Relaxed structures: CuPd(110) on Ta-ended TaN(10−12) (tungsten carbide structure)

The metal film is strained to fit the substrate, and the learned potential PET-MAD placed it. DFT then relaxed the substrate's upper half and the film's two nearest planes, with the rest of the film rigid.

The strained film alone (16 Cu and 16 Pd atoms), relaxed in r2SCAN+rVV10:
32
Lattice="-5.2145 2.6183 0 -3.9441 -7.8549 0 0 0 27.5586" pbc="T T F"
Pd -5.551 -6.311 15.716
Pd -8.097 -4.925 15.687
Cu -3.299 -4.927 15.694
Cu -5.752 -3.677 15.69
Pd -3.531 -2.308 15.678
Pd -6.181 -1.078 15.716
Cu -1.207 -1.052 15.697
Cu -3.922 0.303 15.696
Pd -7.212 -3.133 17.748
Cu -4.276 -7.094 17.764
Cu -6.925 -5.771 17.766
Pd -4.626 -4.475 17.806
Cu -2.345 -3.152 17.768
Cu -4.914 -1.859 17.763
Pd -2.629 -0.512 17.758
Pd -5.256 0.761 17.798
Pd -5.588 -6.4 19.863
Pd -8.195 -5.091 19.863
Cu -3.298 -5.091 19.863
Cu -5.905 -3.782 19.863
Pd -3.616 -2.473 19.863
Pd -6.223 -1.164 19.863
Cu -1.326 -1.164 19.863
Cu -3.933 0.145 19.863
Cu -4.284 -7.055 21.96
Cu -6.891 -5.746 21.96
Pd -4.602 -4.437 21.96
Pd -7.209 -3.127 21.96
Cu -2.312 -3.127 21.96
Cu -4.919 -1.818 21.96
Pd -2.63 -0.509 21.96
Pd -5.237 0.8 21.96

The substrate's slab alone (21 N and 21 Ta atoms), relaxed in r2SCAN+rVV10:
42
Lattice="-5.2145 2.6183 0 -3.9441 -7.8549 0 0 0 27.5586" pbc="T T F"
N -3.777 -6.3 5.5
N -2.462 -3.681 5.5
N -1.148 -1.063 5.5
Ta -3.981 -4.558 6.269
Ta -2.666 -1.94 6.269
Ta -1.351 0.679 6.269
N -5.852 -3.619 6.782
N -4.537 -1 6.782
N -3.222 1.618 6.782
Ta -7.77 -4.294 7.394
Ta -6.456 -1.676 7.394
Ta -5.141 0.942 7.394
N -4.557 -5.907 8.01
N -3.243 -3.289 8.01
N -1.928 -0.671 8.01
Ta -5.182 -3.955 8.775
Ta -3.867 -1.337 8.775
Ta -2.553 1.282 8.775
N -7.12 -2.982 9.154
N -5.805 -0.363 9.154
N -4.491 2.255 9.154
Ta -3.849 -6.263 9.999
Ta -2.535 -3.645 9.999
Ta -1.22 -1.027 9.999
N -5.792 -5.287 10.458
N -4.478 -2.669 10.458
N -3.163 -0.051 10.458
Ta -6.427 -3.329 11.258
Ta -5.113 -0.711 11.258
Ta -3.798 1.907 11.258
N -3.158 -4.972 11.679
N -1.843 -2.353 11.679
N -0.528 0.265 11.679
Ta -5.118 -5.626 12.566
Ta -3.804 -3.008 12.566
Ta -2.489 -0.389 12.566
N -7.085 -4.638 12.856
N -5.771 -2.02 12.856
N -4.456 0.599 12.856
Ta -7.734 -2.675 13.657
Ta -6.42 -0.057 13.657
Ta -5.105 2.561 13.657

The strained film alone (16 Cu and 16 Pd atoms), relaxed in r2SCAN+rVV10:
32
Lattice="-5.2145 2.6183 0 -3.9441 -7.8549 0 0 0 27.5586" pbc="T T F"
Cu -4.838 -3.969 15.947
Cu -7.445 -2.66 15.947
Cu -2.866 -0.042 15.947
Cu -5.473 1.267 15.947
Pd -4.52 -6.588 15.975
Pd -7.128 -5.278 15.975
Pd -2.548 -2.66 15.975
Pd -5.155 -1.351 15.975
Cu -5.824 -5.935 18.039
Cu -8.432 -4.626 18.039
Pd -3.535 -4.625 18.033
Pd -6.142 -3.316 18.033
Cu -3.852 -2.007 18.039
Cu -6.46 -0.698 18.039
Pd -1.563 -0.698 18.033
Pd -4.17 0.611 18.033
Pd -4.519 -6.587 20.126
Pd -7.126 -5.278 20.126
Cu -4.837 -3.969 20.126
Cu -7.444 -2.66 20.126
Pd -2.547 -2.66 20.126
Pd -5.154 -1.351 20.126
Cu -2.865 -0.041 20.126
Cu -5.472 1.268 20.126
Cu -5.823 -5.933 22.223
Cu -8.43 -4.623 22.223
Pd -3.533 -4.623 22.223
Pd -6.14 -3.314 22.223
Cu -3.851 -2.005 22.223
Cu -6.458 -0.696 22.223
Pd -1.561 -0.696 22.223
Pd -4.168 0.613 22.223
